Relaxed structures from a DFT study of NHNH adsorbed on Pt(111)

They can include metastable forms and reference structures, such as a clean host or a free molecule. Learned potentials proposed many of the starting structures, and made any amorphous part.

A slab (H2N2Pt76), relaxed in rev-vdW-DF2 with the first 38 atoms held:
80
Lattice="12.1874 0 0 -6.0937 10.5546 0 0 0 22.5" pbc="T T F"
Pt 0 0 6
Pt 4.811 0.555 6
Pt 9.622 1.111 6
Pt 2.245 1.667 6
Pt 7.056 2.222 6
Pt -0.321 2.777 6
Pt 4.49 3.333 6
Pt 9.301 3.889 6
Pt 1.924 4.444 6
Pt 6.735 5 6
Pt -0.641 5.555 6
Pt 4.169 6.111 6
Pt -3.207 6.666 6
Pt 1.604 7.222 6
Pt 6.414 7.777 6
Pt -0.962 8.333 6
Pt 3.849 8.888 6
Pt -3.528 9.444 6
Pt 1.283 9.999 6
Pt 3.207 0.37 8.283
Pt 8.018 0.926 8.283
Pt 0.641 1.481 8.283
Pt 5.452 2.037 8.283
Pt 10.263 2.592 8.283
Pt 2.886 3.148 8.283
Pt 7.697 3.703 8.283
Pt 0.321 4.259 8.283
Pt 5.132 4.814 8.283
Pt -2.245 5.37 8.283
Pt 2.566 5.925 8.283
Pt 7.377 6.481 8.283
Pt 0 7.036 8.283
Pt 4.811 7.592 8.283
Pt -2.566 8.147 8.283
Pt 2.245 8.703 8.283
Pt -5.132 9.258 8.283
Pt -0.321 9.814 8.283
Pt 4.49 10.369 8.283
Pt 1.612 0.176 10.528
Pt 6.42 0.737 10.535
Pt 11.228 1.297 10.529
Pt 3.854 1.842 10.529
Pt 8.678 2.415 10.539
Pt 1.288 2.951 10.533
Pt 6.107 3.517 10.536
Pt 3.544 4.626 10.531
Pt 8.355 5.187 10.535
Pt 0.971 5.732 10.543
Pt 5.776 6.295 10.532
Pt -4.162 7.961 10.539
Pt 5.445 9.059 10.533
Pt 2.889 10.178 10.534
Pt -1.257 4.104 10.587
Pt -1.579 6.851 10.582
Pt 3.171 7.394 10.609
Pt 0.638 8.499 10.58
Pt -1.901 9.6 10.598
Pt 4.824 0.643 12.844
Pt 9.641 1.11 12.832
Pt 2.262 1.659 12.839
Pt 7.094 2.239 12.832
Pt -0.299 2.724 12.844
Pt 4.531 3.338 12.836
Pt 9.324 3.889 12.842
Pt 1.998 4.373 12.805
Pt 6.773 5 12.831
Pt -3.201 6.664 12.812
Pt 6.42 7.78 12.839
Pt 3.872 8.89 12.843
Pt -3.599 9.479 12.848
Pt 1.31 10.016 12.8
Pt 6.089 10.549 12.825
Pt -0.576 5.453 12.911
Pt 4.256 6.077 12.852
Pt 1.723 7.158 12.903
Pt -1.085 8.507 12.914
N 0.335 6.699 14.386
N -0.467 7.748 14.672
H 0.63 6.159 15.213
H -1.114 7.558 15.451

A slab (H2N2Pt76), relaxed in rev-vdW-DF2 with the first 38 atoms held:
80
Lattice="12.1874 0 0 -6.0937 10.5546 0 0 0 22.5" pbc="T T F"
Pt 0 0 6
Pt 4.811 0.555 6
Pt 9.622 1.111 6
Pt 2.245 1.667 6
Pt 7.056 2.222 6
Pt -0.321 2.777 6
Pt 4.49 3.333 6
Pt 9.301 3.889 6
Pt 1.924 4.444 6
Pt 6.735 5 6
Pt -0.641 5.555 6
Pt 4.169 6.111 6
Pt -3.207 6.666 6
Pt 1.604 7.222 6
Pt 6.414 7.777 6
Pt -0.962 8.333 6
Pt 3.849 8.888 6
Pt -3.528 9.444 6
Pt 1.283 9.999 6
Pt 3.207 0.37 8.283
Pt 8.018 0.926 8.283
Pt 0.641 1.481 8.283
Pt 5.452 2.037 8.283
Pt 10.263 2.592 8.283
Pt 2.886 3.148 8.283
Pt 7.697 3.703 8.283
Pt 0.321 4.259 8.283
Pt 5.132 4.814 8.283
Pt -2.245 5.37 8.283
Pt 2.566 5.925 8.283
Pt 7.377 6.481 8.283
Pt 0 7.036 8.283
Pt 4.811 7.592 8.283
Pt -2.566 8.147 8.283
Pt 2.245 8.703 8.283
Pt -5.132 9.258 8.283
Pt -0.321 9.814 8.283
Pt 4.49 10.369 8.283
Pt 6.411 0.738 10.532
Pt 11.225 1.279 10.525
Pt 8.665 2.403 10.537
Pt 6.105 3.517 10.511
Pt -1.283 4.079 10.525
Pt 8.344 5.187 10.532
Pt 5.775 6.291 10.537
Pt -1.594 6.85 10.534
Pt 3.204 7.402 10.543
Pt -4.168 7.971 10.534
Pt 0.641 8.505 10.536
Pt 5.459 9.069 10.533
Pt -1.925 9.622 10.545
Pt 2.883 10.177 10.539
Pt 1.624 0.219 10.625
Pt 3.834 1.845 10.57
Pt 1.287 2.959 10.557
Pt 3.514 4.625 10.568
Pt 0.989 5.706 10.625
Pt 4.841 0.536 12.83
Pt 9.601 1.109 12.835
Pt 7.074 2.214 12.835
Pt -0.4 2.765 12.767
Pt 4.593 3.348 12.772
Pt 9.286 3.899 12.836
Pt 6.756 5.006 12.835
Pt -0.692 5.58 12.844
Pt 4.195 6.137 12.824
Pt -3.216 6.657 12.834
Pt 6.42 7.777 12.837
Pt -0.959 8.335 12.846
Pt 3.846 8.889 12.837
Pt 1.288 10.012 12.838
Pt 6.05 10.522 12.841
Pt 2.225 1.573 12.936
Pt 1.881 4.532 12.934
Pt 1.595 7.294 12.859
Pt -3.515 9.376 12.859
N 2.217 2.422 14.727
N 2.07 3.703 14.727
H 2.266 1.964 15.648
H 2.011 4.16 15.648

A slab (H2N2Pt76), relaxed in rev-vdW-DF2 with the first 38 atoms held:
80
Lattice="12.1874 0 0 -6.0937 10.5546 0 0 0 22.5" pbc="T T F"
Pt 0 0 6
Pt 4.811 0.555 6
Pt 9.622 1.111 6
Pt 2.245 1.667 6
Pt 7.056 2.222 6
Pt -0.321 2.777 6
Pt 4.49 3.333 6
Pt 9.301 3.889 6
Pt 1.924 4.444 6
Pt 6.735 5 6
Pt -0.641 5.555 6
Pt 4.169 6.111 6
Pt -3.207 6.666 6
Pt 1.604 7.222 6
Pt 6.414 7.777 6
Pt -0.962 8.333 6
Pt 3.849 8.888 6
Pt -3.528 9.444 6
Pt 1.283 9.999 6
Pt 3.207 0.37 8.283
Pt 8.018 0.926 8.283
Pt 0.641 1.481 8.283
Pt 5.452 2.037 8.283
Pt 10.263 2.592 8.283
Pt 2.886 3.148 8.283
Pt 7.697 3.703 8.283
Pt 0.321 4.259 8.283
Pt 5.132 4.814 8.283
Pt -2.245 5.37 8.283
Pt 2.566 5.925 8.283
Pt 7.377 6.481 8.283
Pt 0 7.036 8.283
Pt 4.811 7.592 8.283
Pt -2.566 8.147 8.283
Pt 2.245 8.703 8.283
Pt -5.132 9.258 8.283
Pt -0.321 9.814 8.283
Pt 4.49 10.369 8.283
Pt 1.613 0.182 10.535
Pt 6.418 0.738 10.543
Pt 11.231 1.294 10.54
Pt 8.66 2.407 10.534
Pt 1.291 2.959 10.542
Pt -1.276 4.071 10.54
Pt 8.34 5.177 10.533
Pt 0.971 5.738 10.533
Pt 5.775 6.295 10.544
Pt -1.598 6.848 10.538
Pt 3.208 7.404 10.533
Pt -4.166 7.957 10.543
Pt 0.645 8.515 10.542
Pt 5.456 9.07 10.542
Pt -1.921 9.627 10.534
Pt 2.89 10.182 10.541
Pt 3.86 1.865 10.58
Pt 6.074 3.512 10.594
Pt 3.545 4.616 10.584
Pt 0.007 0.005 12.833
Pt 4.831 0.526 12.83
Pt 9.642 1.114 12.833
Pt 2.234 1.651 12.83
Pt 7.104 2.209 12.834
Pt -0.313 2.784 12.837
Pt 9.318 3.894 12.833
Pt 1.904 4.462 12.824
Pt 6.777 5.033 12.826
Pt -0.634 5.565 12.834
Pt 4.181 6.154 12.838
Pt -3.186 6.672 12.833
Pt 1.617 7.228 12.836
Pt 6.43 7.79 12.841
Pt -0.949 8.33 12.835
Pt 3.86 8.9 12.837
Pt -3.515 9.447 12.835
Pt 1.299 9.999 12.839
Pt 4.516 3.339 12.98
N 4.479 3.344 14.958
H 4.266 5.167 15.268
H 4.579 2.413 15.398
N 4.363 4.262 15.789
